Relaxed surfaces of Cr2TiO8 (C2/m)

Miller indices refer to the conventional cell with roughly a = 9.3 Å, b = 5.4 Å, c = 5.7 Å, beta = 90.6°. A slab's termination, or an adsorbate's site, needn't be the most stable one. Unless it was free, the lattice is the bulk crystal's, which may come from another functional.

A (001) slab (4 Cr, 16 O and 2 Ti atoms), relaxed in r2SCAN+rVV10:
22
Lattice="5.3875 0 0 2.6402 4.6962 0 0 0 26.7028" pbc="T T F"
O 2.423 1.417 7.359
Cr 2.719 1.591 8.876
O 4.186 0.874 9.229
O 2.814 3.221 9.229
O 1.506 0.881 9.769
Ti 7.978 4.667 10.492
O 6.43 3.761 11.245
O 5.109 1.426 11.749
O 3.747 3.755 11.749
Cr 5.207 3.046 12.118
O 2.411 1.41 13.046
O 5.463 3.196 13.657
Cr 2.667 1.56 14.585
O 4.127 0.851 14.954
O 2.765 3.18 14.954
O 1.444 0.845 15.458
Ti 7.924 4.635 16.21
O 6.368 3.725 16.934
O 5.06 1.386 17.474
O 3.688 3.732 17.474
Cr 5.155 3.015 17.827
O 5.451 3.189 19.344

A (001) slab (6 Cr, 24 O and 3 Ti atoms), relaxed in r2SCAN+rVV10 with the first 13 atoms held:
33
Lattice="5.3875 0 0 2.6402 4.6962 0 0 0 32.3776" pbc="T T F"
O 2.416 1.414 13.025
O 5.457 3.193 13.678
Cr 2.664 1.558 14.566
O 4.121 0.845 14.938
O 2.756 3.178 14.938
O 1.436 0.84 15.425
Ti 7.925 4.636 16.189
O 6.386 3.736 16.952
O 5.066 1.398 17.439
O 3.702 3.731 17.439
Cr 5.159 3.018 17.812
O 2.365 1.384 18.7
O 5.406 3.163 19.353
O 2.422 1.417 7.374
Cr 2.718 1.59 8.891
O 4.185 0.873 9.245
O 2.812 3.22 9.245
O 1.505 0.88 9.782
Ti 7.975 4.666 10.508
O 6.433 3.763 11.267
O 5.112 1.428 11.762
O 3.75 3.756 11.762
Cr 5.208 3.047 12.137
Cr 2.614 1.529 20.24
O 4.072 0.82 20.615
O 2.711 3.148 20.615
O 1.389 0.813 21.11
Ti 7.875 4.607 21.87
O 6.318 3.696 22.595
O 5.01 1.356 23.132
O 3.638 3.703 23.132
Cr 5.105 2.986 23.486
O 5.401 3.159 25.004
